Relaxed structures: PbZr0.75Ti0.25O3/Sr0.5Pb0.5Hf0.75Ti0.25O3 on Sr0.5Pb0.5Hf0.75Ti0.25O3(001)

Each layer is strained to the substrate's lattice, and an alloy is one ordered cell. In a superlattice, the layers' middles were held while the interfaces relaxed.

Bulk PbZr0.75Ti0.25O3, strained in its (001) plane, started from a⁻a⁻c⁻ tilts (PbZr0.75Ti0.25O3), relaxed in r2SCAN:
{"group": "P-1", "cell": {"a": 5.734, "b": 5.734, "c": 8.238, "alpha": 90.01, "beta": 90.21, "gamma": 90.0}, "sites": [["O", "2i", 0.0078, 0.0547, 0.2505], ["O", "2i", 0.195, 0.6942, 0.0235], ["O", "2i", 0.2519, 0.7355, 0.4762], ["O", "2i", 0.2643, 0.2519, 0.5262], ["O", "2i", 0.3054, 0.1947, 0.9739], ["O", "2i", 0.4997, 0.4496, 0.2578], ["Pb", "2i", 0.0039, 0.5015, 0.7424], ["Pb", "2i", 0.4939, 0.0034, 0.2583], ["Ti", "1h", 0.5, 0.5, 0.5], ["Zr", "1a", 0, 0, 0], ["Zr", "1b", 0, 0, 0.5], ["Zr", "1e", 0.5, 0.5, 0]]}

A superlattice of the two layers (10 Hf, 72 O, 17 Pb, 7 Sr, 6 Ti and 8 Zr atoms), relaxed in r2SCAN:
120
Lattice="5.734 0 0 0 5.734 0 0.0349 -0.0848 49.056" pbc="T T T"
Zr 0.01 0.029 -0.002
O 4.009 1.13 0.148
O 4.624 3.948 0.148
Pb 2.891 0.271 2.128
O 2.681 2.748 2.118
Pb 5.671 3.052 2.128
O 0.203 5.534 2.073
O 4.201 1.343 3.945
O 4.339 4.112 3.955
Zr 0.019 0.053 4.122
Ti 2.858 2.938 4.115
O 1.478 1.442 4.284
O 1.523 4.218 4.31
Pb 2.899 0.184 6.117
O 3.159 2.733 6.12
Pb 5.676 3.004 6.133
O 5.423 5.583 6.173
O 1.112 1.735 8.045
O 1.75 4.594 8.029
Zr 2.865 2.846 8.24
Zr 5.732 5.713 8.24
O 4.618 3.958 8.435
O 3.98 1.099 8.451
O 0.311 5.714 10.304
Pb 0.017 2.811 10.362
O 2.575 2.885 10.364
Pb 2.854 5.653 10.367
O 4.206 1.407 12.146
O 4.292 4.182 12.164
Ti 2.863 2.836 12.36
Zr 5.73 5.703 12.36
O 1.435 1.491 12.556
O 1.521 4.266 12.574
Pb 2.873 0.02 14.353
O 3.151 2.788 14.356
Pb 5.71 2.861 14.358
O 5.416 5.692 14.416
O 1.094 1.717 16.29
O 1.722 4.553 16.289
Zr 2.877 2.846 16.477
Zr 5.725 5.68 16.48
O 3.946 1.053 16.636
O 4.622 3.922 16.663
O 0.228 0.107 18.552
Pb 2.887 0.134 18.621
Pb 0.129 2.708 18.579
O 2.554 2.651 18.603
O 4.242 4.141 20.417
O 4.127 1.315 20.47
Zr 5.731 5.648 20.625
Ti 2.927 2.842 20.672
O 1.483 4.207 20.814
O 1.381 1.43 20.904
Sr 2.854 0.021 22.599
Pb 0.128 2.79 22.569
O 3.119 2.799 22.59
O 5.373 5.616 22.654
O 1.261 1.537 24.376
O 1.661 4.45 24.46
Hf 2.863 2.798 24.704
Hf 5.733 5.662 24.689
O 4.071 1.14 24.907
O 4.472 4.049 25.018
O 0.361 5.674 26.727
O 2.595 2.796 26.794
Pb 5.613 2.815 26.798
Sr 2.881 5.592 26.776
O 4.349 4.138 28.479
O 4.215 1.319 28.554
Hf 5.739 -0.042 28.741
Ti 2.826 2.808 28.747
O 1.473 1.43 29.003
O 1.594 4.276 28.951
Sr 2.864 0.033 30.74
O 3.205 2.8 30.722
Pb 5.703 2.898 30.727
O 5.417 5.544 30.771
O 1.216 1.596 32.525
O 1.709 4.495 32.622
Hf 2.876 2.8 32.812
Hf 5.743 5.667 32.812
O 4.044 1.104 33.003
O 4.537 4.003 33.1
O 0.344 0.002 34.85
O 2.579 2.794 34.907
Pb 5.723 2.752 34.909
Sr 2.886 5.579 34.896
O 4.316 4.152 36.615
O 4.198 1.321 36.683
Ti 2.883 2.795 36.873
Hf 5.75 5.662 36.873
O 1.45 1.438 37.131
O 1.568 4.269 37.064
Pb 0.042 2.838 38.838
O 3.186 2.796 38.839
Sr 2.879 0.012 38.85
O 5.421 5.589 38.897
O 1.256 1.559 40.631
O 1.71 4.471 40.716
Hf 5.757 -0.062 40.931
Hf 2.875 2.796 40.923
O 4.07 1.106 41.133
O 4.539 4.002 41.197
O 2.659 2.81 43.028
Pb 5.624 2.863 43.042
O 0.362 5.598 42.965
Sr 2.895 5.599 43.026
O 4.382 4.124 44.745
O 4.251 1.306 44.794
Hf 5.764 -0.027 44.975
Ti 2.832 2.807 44.968
O 1.532 1.391 45.187
O 1.625 4.258 45.182
Sr 2.894 0.046 46.96
O 3.22 2.758 46.966
Pb 5.653 2.955 46.99
O 5.453 5.504 47.005
O 1.271 1.554 48.831
O 1.745 4.464 48.816
Hf 2.884 2.825 49.042
